Relaxed structures from a DFT study of Tl on Si's site in Si (Fd-3m)

They can include metastable forms and reference structures, such as a clean host or a free molecule. Learned potentials proposed many of the starting structures, and made any amorphous part.

A periodic cell (Si255Tl, charge -1), relaxed in DD-r2SCAN (8.5% exact exchange):
256
Lattice="-10.8755 10.8755 10.8755 10.8755 -10.8755 10.8755 10.8755 10.8755 -10.8755" pbc="T T T"
Si 10.869 10.871 -10.87
Si 10.872 8.157 -8.156
Si 8.186 10.906 -8.138
Si 9.506 6.801 -6.801
Si 12.231 9.517 -6.796
Si 6.797 14.951 -6.796
Si 6.894 9.614 -6.698
Si 5.418 5.407 -5.407
Si 10.869 5.443 -5.442
Si 8.186 8.175 -5.407
Si 5.455 10.906 -5.407
Si 9.512 4.081 -4.081
Si 14.952 4.092 -4.091
Si 6.792 6.801 -4.087
Si 12.232 6.798 -4.078
Si 4.078 14.952 -4.078
Si 4.08 4.05 -4.05
Si 9.543 9.513 -4.05
Si 6.793 12.263 -4.05
Si 5.434 2.699 -2.698
Si 10.871 2.722 -2.721
Si 16.31 2.739 -2.739
Si 8.15 5.443 -2.724
Si 13.592 5.44 -2.721
Si 5.436 8.157 -2.72
Si 10.894 8.159 -2.698
Si 2.723 10.871 -2.724
Si 8.159 10.879 -2.716
Si 5.439 13.615 -2.698
Si 2.72 16.312 -2.721
Si 9.512 1.361 -1.361
Si 14.956 1.388 -1.387
Si 20.387 1.356 -1.356
Si 1.356 4.077 -1.356
Si 6.795 4.079 -1.36
Si 12.232 4.081 -1.361
Si 17.671 4.077 -1.359
Si 4.076 6.796 -1.361
Si 9.515 6.798 -1.36
Si 1.358 9.515 -1.36
Si 6.797 9.517 -1.361
Si 4.078 12.235 -1.36
Si 1.361 14.952 -1.361
Si 1.357 20.391 -1.359
Si 4.077 1.346 -1.345
Si 5.437 -0.008 0.009
Si 10.872 0.004 -0.003
Si 16.294 0.031 -0.03
Si 2.717 2.716 0.003
Si 8.153 2.722 0
Si 13.589 2.721 -0.003
Si 19.026 2.714 0.005
Si -0.004 5.437 0.003
Si 5.436 5.438 -0.001
Si 10.871 5.44 0
Si 16.311 5.436 0.001
Si 2.718 8.156 -0.001
Si 8.155 8.158 -0.001
Si 0.002 10.873 0
Si 5.437 10.875 -0.001
Si 2.72 13.591 0
Si 2.716 19.031 0.001
Si 14.855 -1.261 1.262
Si 4.075 -1.363 1.364
Si 9.517 -1.359 1.359
Si 20.381 -1.363 1.364
Si 1.357 1.359 1.361
Si 6.796 1.359 1.361
Si 12.206 1.387 1.363
Si 17.668 1.35 1.364
Si -1.361 4.077 1.361
Si 4.078 4.079 1.36
Si 9.501 4.092 1.36
Si 14.952 4.076 1.359
Si 1.358 6.798 1.36
Si 6.792 6.801 1.358
Si 12.234 6.797 1.361
Si -1.361 9.517 1.361
Si 4.081 9.512 1.358
Si 9.515 9.515 1.359
Si 1.372 12.222 1.36
Si 6.795 12.235 1.359
Si -1.333 14.926 1.363
Si 4.077 14.954 1.36
Si 1.356 17.672 1.359
Si 5.437 -2.719 2.719
Si 10.876 -2.719 2.719
Tl 16.312 -2.719 2.72
Si 2.716 0 2.72
Si 8.157 0 2.718
Si 13.563 0.03 2.701
Si 0.019 2.739 2.722
Si 5.437 2.719 2.719
Si 10.854 2.739 2.717
Si 16.312 2.717 2.719
Si -2.72 5.436 2.72
Si 2.726 5.446 2.719
Si 8.147 5.446 2.72
Si 13.593 5.436 2.718
Si -0.001 8.157 2.719
Si 5.437 8.157 2.719
Si 10.874 8.157 2.719
Si -2.72 10.877 2.718
Si 2.726 10.867 2.72
Si 8.147 10.867 2.719
Si 0.019 13.574 2.717
Si 5.436 13.594 2.719
Si -2.69 16.283 2.701
Si 2.716 16.314 2.718
Si 4.075 -4.075 4.075
Si 9.517 -4.079 4.08
Si 6.798 -1.363 4.075
Si 12.243 -1.363 4.075
Si -1.333 1.387 4.076
Si 4.077 1.359 4.078
Si 9.516 1.359 4.078
Si 14.956 1.35 4.075
Si 1.372 4.092 4.079
Si 6.795 4.079 4.079
Si 12.234 4.077 4.078
Si -1.361 6.797 4.078
Si 4.081 6.801 4.081
Si 9.515 6.798 4.079
Si 1.358 9.516 4.079
Si 6.792 9.512 4.081
Si -1.361 12.237 4.078
Si 4.078 12.235 4.079
Si 9.501 12.221 4.079
Si 1.357 14.954 4.078
Si 14.854 -4.176 4.177
Si 5.437 -5.429 5.43
Si 10.872 -5.442 5.442
Si 2.716 -2.718 5.438
Si 8.157 -2.72 5.438
Si 0.001 0.004 5.442
Si 5.436 -0.008 5.43
Si 10.88 -0.005 5.433
Si -2.716 2.721 5.442
Si 2.72 2.722 5.439
Si 8.156 2.716 5.436
Si 13.598 2.713 5.433
Si -5.438 5.436 5.438
Si 0.002 5.44 5.439
Si 5.438 5.438 5.44
Si 10.877 5.437 5.436
Si -2.728 8.156 5.43
Si 2.718 8.158 5.44
Si 8.155 8.156 5.44
Si -5.44 10.877 5.438
Si -0.004 10.877 5.436
Si 5.436 10.875 5.44
Si 10.871 10.873 5.439
Si -2.725 13.6 5.433
Si 2.717 13.597 5.436
Si 8.153 13.591 5.439
Si 13.563 -2.737 5.469
Si 9.512 -6.799 6.799
Si 6.796 -4.078 6.797
Si 12.206 -4.075 6.826
Si 4.077 -1.36 6.797
Si 9.516 -1.36 6.798
Si 14.956 -1.363 6.789
Si 6.796 1.346 6.784
Si 1.361 1.361 6.799
Si 12.237 1.356 6.795
Si -1.359 4.081 6.799
Si 4.078 4.079 6.799
Si 9.517 4.077 6.795
Si -4.08 6.797 6.797
Si 1.359 6.798 6.799
Si 6.797 6.796 6.8
Si 12.247 6.797 6.784
Si -6.798 9.516 6.797
Si -1.374 9.516 6.784
Si 4.076 9.517 6.8
Si 9.515 9.515 6.799
Si -4.08 12.236 6.798
Si 1.356 12.237 6.795
Si 6.795 12.235 6.799
Si 5.439 2.699 8.137
Si -0.021 8.159 8.137
Si 10.895 8.154 8.137
Si 10.872 -8.159 8.16
Si 8.153 -5.439 8.16
Si 13.589 -5.442 8.159
Si 5.436 -2.719 8.157
Si 10.854 -2.721 8.177
Si 2.72 0.001 8.16
Si 8.156 -0.002 8.154
Si 0.002 2.722 8.16
Si 10.877 2.716 8.155
Si -2.719 5.44 8.16
Si 2.723 5.443 8.162
Si 8.159 5.434 8.155
Si -5.439 8.157 8.157
Si 5.437 8.157 8.159
Si -8.159 10.873 8.16
Si -2.723 10.876 8.154
Si 2.714 10.88 8.155
Si 8.15 10.871 8.162
Si 4.078 -4.079 9.517
Si 9.501 -4.078 9.53
Si 1.372 -1.359 9.53
Si 6.795 -1.359 9.517
Si -1.359 1.361 9.52
Si 4.078 1.361 9.517
Si 9.516 1.356 9.515
Si -4.079 4.092 9.53
Si 1.361 4.081 9.519
Si 6.793 4.051 9.489
Si -6.799 6.798 9.517
Si -1.359 6.798 9.517
Si 4.081 6.801 9.525
Si 9.543 6.8 9.489
Si -4.079 9.515 9.517
Si 1.33 9.513 9.489
Si 6.792 9.512 9.525
Si 5.455 5.408 10.846
Si 8.186 8.138 10.845
Si 2.687 8.175 10.846
Si 2.726 -2.719 10.884
Si 8.147 -2.718 10.884
Si 0.002 0.001 10.878
Si 5.437 0.002 10.876
Si -2.719 2.722 10.878
Si 2.723 2.724 10.881
Si 8.159 2.717 10.872
Si -5.439 5.446 10.884
Si 0.004 5.443 10.881
Si 10.876 5.434 10.872
Si -2.718 8.158 10.876
Si 6.894 6.699 12.137
Si 6.792 -4.08 12.239
Si 4.081 -1.358 12.239
Si 1.358 1.361 12.236
Si 6.797 1.362 12.235
Si -1.359 4.078 12.236
Si 4.081 4.087 12.239
Si -4.078 6.801 12.239
Si 1.367 6.801 12.239
Si 5.437 -2.719 13.595
Si 2.718 0.002 13.596
Si -0.021 2.699 13.597
Si 5.436 2.721 13.595
Si -2.718 5.438 13.596
Si 2.687 5.407 13.613
Si 4.081 -4.08 14.951
Si 1.358 -1.359 14.954
Si 6.792 -1.358 14.951
Si 4.076 1.362 14.955
Si -4.079 4.079 14.954
Si 1.33 4.05 14.951
Si 6.792 4.087 14.951
Si 2.726 -2.719 16.305
Si 2.714 2.717 16.318
Si 1.356 1.356 17.675

A periodic cell (Si255Tl, net moment 1 μB), relaxed in r2SCAN:
256
Lattice="-10.8885 10.8885 10.8885 10.8885 -10.8885 10.8885 10.8885 10.8885 -10.8885" pbc="T T T"
Si 9.527 9.528 -9.527
Si 10.897 8.176 -8.167
Si 8.165 10.888 -8.166
Si 9.542 6.821 -6.805
Si 9.526 12.249 -6.806
Si 6.803 14.97 -6.805
Si 5.448 5.45 -5.441
Si 10.889 5.446 -5.445
Si 8.167 8.169 -5.445
Si 8.163 13.61 -5.446
Si 5.442 16.331 -5.442
Si 4.086 4.104 -4.061
Si 9.532 4.086 -4.08
Si 6.807 6.81 -4.08
Si 12.248 6.806 -4.085
Si 4.081 9.527 -4.083
Si 9.523 9.53 -4.085
Si 6.788 12.25 -4.098
Si 4.08 14.969 -4.08
Si 5.448 2.725 -2.716
Si 10.89 2.721 -2.72
Si 16.332 2.721 -2.723
Si 8.166 5.446 -2.72
Si 13.605 5.432 -2.734
Si 2.722 5.459 -2.707
Si 5.443 8.169 -2.72
Si 10.885 8.167 -2.724
Si 2.721 10.888 -2.722
Si 8.14 10.889 -2.746
Si 5.441 13.609 -2.723
Si 2.72 16.308 -2.696
Si 4.083 1.363 -1.36
Si 14.971 1.36 -1.361
Si 6.807 4.086 -1.356
Si 12.248 4.081 -1.36
Si 4.084 6.815 -1.351
Si 9.527 6.807 -1.359
Si 14.97 6.786 -1.38
Si 1.361 9.527 -1.361
Si 6.804 9.528 -1.361
Si 4.082 12.248 -1.36
Si 9.49 12.25 -1.398
Si 6.8 14.974 -1.363
Si 4.081 17.693 -1.36
Si 1.358 20.415 -1.36
Si 9.542 1.361 -1.344
Si 1.36 14.956 -1.344
Si -0.002 0 0
Si 5.443 0 0
Si 10.897 -0.001 0.01
Si 16.326 0 0.006
Si 2.721 2.723 0
Si 8.167 2.721 0.003
Si 13.61 2.721 0
Si 0 5.443 0
Si 5.443 5.446 0.003
Si 10.886 5.442 0.001
Si 16.328 5.445 0.003
Si 13.594 8.146 -0.02
Si 2.721 8.172 0.006
Si 8.166 8.169 0.003
Si 0 10.888 0
Si 5.444 10.889 0.001
Si 10.84 10.901 -0.044
Si 2.722 13.601 0.01
Si 8.16 13.613 -0.004
Si 0 16.331 0.003
Si 4.079 -1.358 1.36
Si 9.527 -1.361 1.362
Si 14.967 -1.363 1.365
Si 1.361 1.36 1.36
Si 6.803 1.36 1.362
Si 12.252 1.361 1.366
Si 17.693 1.36 1.361
Si -1.355 4.076 1.359
Si 4.081 4.083 1.361
Si 9.524 4.081 1.364
Si 14.969 4.08 1.363
Si 1.361 6.805 1.361
Si 6.804 6.805 1.363
Si 12.241 6.799 1.37
Si -1.359 9.528 1.363
Si 4.084 9.53 1.365
Si 9.529 9.529 1.363
Si 1.36 12.246 1.366
Si 6.804 12.251 1.36
Si -1.36 14.974 1.364
Si 4.082 14.971 1.362
Si 1.361 17.694 1.362
Si 5.438 -2.717 2.723
Si 10.887 -2.723 2.723
Si 16.331 -2.723 2.723
Si 2.72 0.001 2.722
Si 8.165 0 2.722
Si 13.609 0 2.723
Si 0.003 2.718 2.724
Si 5.434 2.713 2.721
Si 10.887 2.722 2.723
Si 16.332 2.721 2.722
Si -2.712 5.432 2.727
Si 2.721 5.444 2.722
Si 8.141 5.42 2.723
Si 13.607 5.44 2.725
Si 10.84 8.122 2.735
Si 0 8.166 2.722
Si 5.444 8.167 2.723
Si -2.719 10.891 2.725
Si 2.721 10.889 2.723
Si 8.163 10.887 2.721
Si -0.001 13.611 2.723
Si 5.444 13.611 2.723
Si 2.721 16.333 2.722
Si -2.699 16.357 2.723
Si 4.082 -4.084 4.082
Si 14.972 -4.083 4.085
Si 1.364 -1.357 4.084
Si 6.804 -1.361 4.082
Si 12.249 -1.363 4.083
Si 17.692 -1.361 4.082
Si 4.078 1.357 4.084
Si 9.526 1.36 4.083
Si 14.966 1.361 4.08
Si 1.36 4.084 4.083
Si 6.788 4.068 4.084
Si 12.245 4.081 4.088
Si -1.36 6.806 4.084
Si 4.082 6.806 4.082
Si 9.49 6.768 4.085
Si 14.962 6.799 4.091
Si -4.079 9.536 4.091
Si 1.36 9.532 4.08
Si 6.804 9.526 4.085
Si 4.084 12.248 4.083
Si -1.36 12.253 4.088
Si -4.047 15.008 4.085
Si 1.361 14.972 4.083
Si 12.152 9.385 4.181
Si 2.722 -2.722 5.443
Si 8.167 -2.722 5.443
Si 13.609 -2.723 5.445
Si -0.002 0.001 5.444
Si 5.443 -0.001 5.443
Si 10.891 0.001 5.441
Si 16.322 -0.001 5.435
Si 2.72 2.723 5.444
Si 8.163 2.72 5.444
Si 13.609 2.721 5.445
Si 0 5.447 5.442
Si 5.441 5.443 5.443
Si 10.882 5.439 5.45
Si -2.722 8.167 5.446
Si 2.722 8.176 5.435
Si 8.16 8.161 5.448
Si -0.001 10.889 5.445
Si 5.444 10.888 5.445
Si -2.718 13.616 5.45
Si 2.719 13.606 5.441
Si 5.443 16.331 5.443
Si 13.596 8.122 5.493
Si -5.401 10.902 5.492
Si 10.866 10.871 5.467
Si 6.805 -4.084 6.804
Si 12.249 -4.086 6.804
Si 4.081 -1.36 6.803
Si 9.534 -1.363 6.798
Si 1.356 1.365 6.803
Si 6.803 1.361 6.803
Si 12.249 1.36 6.806
Si -1.365 4.086 6.8
Si 4.08 4.086 6.803
Si 9.523 4.078 6.809
Si -4.086 6.807 6.805
Si 1.36 6.822 6.79
Si 6.799 6.803 6.808
Si 12.247 6.768 6.843
Si -1.36 9.53 6.809
Si 4.082 9.528 6.805
Si 9.505 9.523 6.827
Si 1.361 12.249 6.806
Si 6.807 12.248 6.804
Si -4.047 12.251 6.843
Si 4.084 14.964 6.798
Si 2.721 5.469 8.142
Si 8.166 -5.445 8.166
Si 5.44 -2.719 8.167
Si 10.888 -2.722 8.166
Si 2.719 0.002 8.162
Si 8.178 0.004 8.154
Si -0.006 2.727 8.161
Si 5.443 2.724 8.164
Si 10.888 2.72 8.169
Si -2.725 5.446 8.166
Si 8.164 5.443 8.168
Si -5.448 8.169 8.166
Si 0 8.169 8.165
Si 5.441 8.167 8.169
Si 10.884 8.161 8.173
Si -8.166 10.887 8.17
Si -2.699 10.889 8.192
Si 2.721 10.888 8.167
Si 8.151 10.888 8.182
Si 6.805 -6.807 9.527
Si 12.249 -6.807 9.525
Si 9.528 -4.084 9.527
Si 1.353 -1.353 9.521
Si 6.823 -1.36 9.509
Si 4.074 1.368 9.521
Si 9.528 1.361 9.529
Si 1.359 4.12 9.491
Si 6.802 4.083 9.53
Si -1.365 6.81 9.525
Si 4.081 6.806 9.527
Si 9.524 6.803 9.533
Si -4.084 9.528 9.529
Si 1.361 9.528 9.529
Si 6.795 9.526 9.537
Si 2.709 2.769 10.844
Si 8.166 -8.167 10.889
Si 8.165 -2.719 10.892
Si 5.463 0.016 10.868
Si 8.167 2.724 10.89
Si -5.448 5.446 10.889
Si -0.004 5.45 10.884
Si 5.441 5.443 10.891
Si -8.168 8.166 10.889
Si -2.725 8.168 10.889
Si 2.72 8.166 10.889
Si 8.163 8.167 10.891
Si 4.199 -1.479 12.13
Si 1.264 1.457 12.106
Si -1.382 4.103 12.246
Si -4.093 6.814 12.249
Si 1.359 6.805 12.249
Si 6.822 -4.101 12.251
Si 6.81 1.368 12.259
Si 4.08 4.081 12.252
Si 6.805 6.806 12.251
Si 5.462 -2.741 13.627
Si -0.021 2.742 13.594
Si 5.487 2.769 13.624
Si 2.723 5.447 13.61
Si -2.737 5.458 13.61
Tl 2.681 0.04 13.652
Si -1.351 1.351 14.963
Si -4.081 4.081 14.971
Si 1.37 4.072 14.963
Si -1.36 6.802 14.971
Si 4.224 1.458 15.07
Si -2.716 2.716 16.328
Si 0.005 5.437 16.328
Si 2.739 2.744 16.356
Si 4.08 -1.359 17.692
Si 1.369 1.352 17.683
Si -1.358 4.079 17.69
Si 0.004 2.717 19.049
Si -1.361 1.36 20.414

A periodic cell (Si255Tl, charge -1), relaxed in r2SCAN:
256
Lattice="-10.8885 10.8885 10.8885 10.8885 -10.8885 10.8885 10.8885 10.8885 -10.8885" pbc="T T T"
Si 10.882 10.884 -10.883
Si 10.885 8.166 -8.166
Si 8.196 10.919 -8.148
Si 9.517 6.809 -6.809
Si 12.246 9.529 -6.804
Si 6.805 14.969 -6.804
Si 6.904 9.627 -6.705
Si 5.424 5.413 -5.413
Si 10.882 5.449 -5.449
Si 8.196 8.185 -5.413
Si 5.461 10.919 -5.413
Si 4.085 4.055 -4.054
Si 9.523 4.086 -4.086
Si 14.97 4.097 -4.096
Si 6.8 6.809 -4.092
Si 12.247 6.806 -4.083
Si 9.554 9.524 -4.055
Si 6.801 12.278 -4.055
Si 4.083 14.97 -4.083
Si 5.441 2.702 -2.701
Si 10.884 2.725 -2.724
Si 16.329 2.743 -2.742
Si 8.16 5.449 -2.727
Si 13.608 5.447 -2.725
Si 5.443 8.166 -2.724
Si 10.908 8.169 -2.701
Si 2.726 10.883 -2.727
Si 8.169 10.892 -2.72
Si 5.445 13.631 -2.701
Si 2.723 16.332 -2.725
Si 9.523 1.363 -1.362
Si 14.974 1.39 -1.389
Si 20.412 1.358 -1.358
Si 1.358 4.081 -1.357
Si 6.803 4.083 -1.362
Si 12.247 4.086 -1.362
Si 17.692 4.082 -1.36
Si 4.081 6.804 -1.363
Si 9.526 6.806 -1.362
Si 1.36 9.527 -1.362
Si 6.805 9.528 -1.363
Si 4.083 12.249 -1.362
Si 1.363 14.97 -1.362
Si 1.358 20.415 -1.36
Si 4.082 1.347 -1.347
Si 5.443 -0.009 0.009
Si 10.885 0.004 -0.003
Si 16.313 0.031 -0.03
Si 2.72 2.719 0.003
Si 8.163 2.725 0
Si 13.606 2.724 -0.003
Si 19.049 2.717 0.005
Si -0.004 5.443 0.003
Si 5.442 5.444 -0.001
Si 10.884 5.447 0
Si 16.33 5.443 0.001
Si 2.721 8.165 -0.001
Si 8.165 8.167 -0.001
Si 0.002 10.886 0
Si 5.444 10.888 -0.001
Si 2.723 13.608 0
Si 2.719 19.054 0.001
Si 14.871 -1.261 1.261
Si 4.08 -1.365 1.365
Si 9.529 -1.36 1.361
Si 20.406 -1.365 1.365
Si 1.358 1.361 1.362
Si 6.805 1.361 1.362
Si 12.22 1.389 1.365
Si 17.689 1.352 1.365
Si -1.362 4.082 1.362
Si 4.083 4.084 1.361
Si 9.513 4.097 1.362
Si 14.969 4.081 1.36
Si 1.36 6.806 1.361
Si 6.8 6.809 1.36
Si 12.249 6.805 1.362
Si -1.363 9.528 1.362
Si 4.086 9.524 1.36
Si 9.526 9.527 1.361
Si 1.373 12.236 1.361
Si 6.803 12.249 1.361
Si -1.334 14.944 1.365
Si 4.082 14.972 1.362
Si 1.357 17.693 1.361
Si 5.443 -2.722 2.723
Si 10.889 -2.722 2.723
Tl 16.332 -2.722 2.723
Si 2.719 0 2.724
Si 8.167 0 2.722
Si 13.579 0.031 2.704
Si 0.019 2.743 2.725
Si 5.443 2.722 2.723
Si 10.867 2.742 2.72
Si 16.331 2.72 2.723
Si -2.724 5.442 2.723
Si 13.61 5.442 2.722
Si 2.729 5.453 2.722
Si 8.157 5.453 2.723
Si -0.001 8.167 2.723
Si 5.443 8.166 2.723
Si 10.887 8.166 2.723
Si -2.724 10.89 2.722
Si 2.729 10.88 2.723
Si 8.157 10.88 2.722
Si 0.019 13.59 2.72
Si 5.443 13.611 2.723
Si -2.693 16.302 2.704
Si 2.719 16.333 2.722
Si 4.08 -4.079 4.08
Si 9.529 -4.084 4.085
Si 6.806 -1.365 4.08
Si 12.257 -1.365 4.08
Si -1.334 1.389 4.08
Si 4.082 1.361 4.083
Si 9.528 1.361 4.083
Si 14.974 1.352 4.08
Si 1.374 4.097 4.084
Si 6.803 4.083 4.084
Si 12.249 4.082 4.083
Si -1.363 6.805 4.083
Si 4.086 6.809 4.085
Si 9.526 6.806 4.084
Si 1.36 9.527 4.084
Si 6.8 9.524 4.085
Si 4.082 12.249 4.084
Si 9.512 12.236 4.084
Si -1.363 12.251 4.083
Si 1.358 14.972 4.083
Si 14.87 -4.183 4.184
Si 5.443 -5.436 5.436
Si 10.885 -5.448 5.449
Si 2.719 -2.721 5.444
Si 8.167 -2.723 5.444
Si 0.001 0.004 5.448
Si 5.443 -0.008 5.436
Si 10.893 -0.005 5.44
Si -2.72 2.724 5.448
Si 2.723 2.725 5.446
Si 8.166 2.719 5.442
Si 13.614 2.717 5.44
Si -5.444 5.442 5.444
Si 0.002 5.447 5.445
Si 5.444 5.445 5.446
Si 10.89 5.443 5.442
Si -2.732 8.166 5.436
Si 2.721 8.168 5.446
Si 8.165 8.165 5.446
Si -5.447 10.89 5.445
Si -0.004 10.889 5.442
Si 5.442 10.888 5.446
Si 10.884 10.886 5.445
Si -2.729 13.616 5.44
Si 2.72 13.614 5.442
Si 8.163 13.608 5.445
Si 13.579 -2.741 5.476
Si 9.523 -6.807 6.807
Si 6.804 -4.082 6.806
Si 12.22 -4.08 6.834
Si 4.081 -1.362 6.805
Si 9.528 -1.362 6.806
Si 14.974 -1.365 6.797
Si 6.804 1.347 6.792
Si 1.363 1.363 6.807
Si 12.251 1.358 6.803
Si -1.361 4.086 6.807
Si 4.083 4.083 6.807
Si 9.528 4.081 6.803
Si -4.085 6.805 6.805
Si 1.36 6.806 6.807
Si 6.805 6.804 6.808
Si 12.262 6.805 6.792
Si -6.806 9.528 6.805
Si -1.376 9.527 6.792
Si 4.081 9.529 6.808
Si 9.526 9.527 6.807
Si 6.803 12.249 6.807
Si -4.085 12.251 6.806
Si 1.358 12.251 6.803
Si 5.445 2.702 8.146
Si -0.022 8.169 8.146
Si 10.908 8.164 8.146
Si 10.885 -8.169 8.17
Si 8.163 -5.445 8.17
Si 13.605 -5.448 8.169
Si 5.443 -2.722 8.167
Si 10.867 -2.724 8.187
Si 2.723 0.001 8.17
Si 8.166 -0.002 8.164
Si 0.001 2.725 8.169
Si 10.89 2.719 8.164
Si -2.722 5.447 8.17
Si 2.726 5.449 8.172
Si 8.169 5.441 8.165
Si -5.445 8.166 8.167
Si 5.443 8.167 8.169
Si -8.168 10.886 8.17
Si -2.726 10.889 8.164
Si 2.717 10.892 8.165
Si 8.16 10.884 8.172
Si 4.083 -4.084 9.528
Si 9.512 -4.083 9.542
Si 1.374 -1.361 9.542
Si 6.803 -1.36 9.528
Si -1.36 1.363 9.531
Si 4.083 1.363 9.528
Si 9.528 1.358 9.526
Si -4.084 4.097 9.542
Si 1.363 4.086 9.531
Si 6.801 4.055 9.5
Si -6.807 6.806 9.528
Si -1.361 6.806 9.528
Si 4.086 6.809 9.537
Si 9.555 6.809 9.5
Si -4.084 9.527 9.528
Si 1.332 9.524 9.5
Si 6.8 9.524 9.537
Si 2.729 -2.722 10.898
Si 8.157 -2.722 10.897
Si 0.002 0.001 10.891
Si 5.444 0.002 10.889
Si -2.723 2.725 10.891
Si 2.726 2.728 10.894
Si 8.169 2.72 10.885
Si 0.004 5.449 10.894
Si 5.461 5.414 10.858
Si 10.889 5.441 10.885
Si -5.446 5.453 10.897
Si 8.196 8.148 10.858
Si -2.721 8.167 10.889
Si 2.69 8.185 10.858
Si 6.904 6.706 12.15
Si 6.805 1.364 12.249
Si 6.8 -4.085 12.254
Si 4.086 -1.359 12.254
Si 1.36 1.363 12.251
Si -1.361 4.083 12.251
Si 4.086 4.092 12.254
Si -4.083 6.809 12.254
Si 1.369 6.809 12.254
Si 5.443 -2.722 13.611
Si 2.721 0.002 13.612
Si -0.022 2.702 13.613
Si 5.443 2.724 13.611
Si -2.722 5.444 13.612
Si 2.69 5.413 13.629
Si 4.086 -4.085 14.968
Si 1.36 -1.361 14.971
Si 6.8 -1.359 14.968
Si 4.081 1.363 14.973
Si -4.084 4.084 14.971
Si 1.331 4.055 14.969
Si 6.8 4.092 14.968
Si 2.729 -2.722 16.325
Si 2.717 2.72 16.337
Si 1.358 1.358 17.696
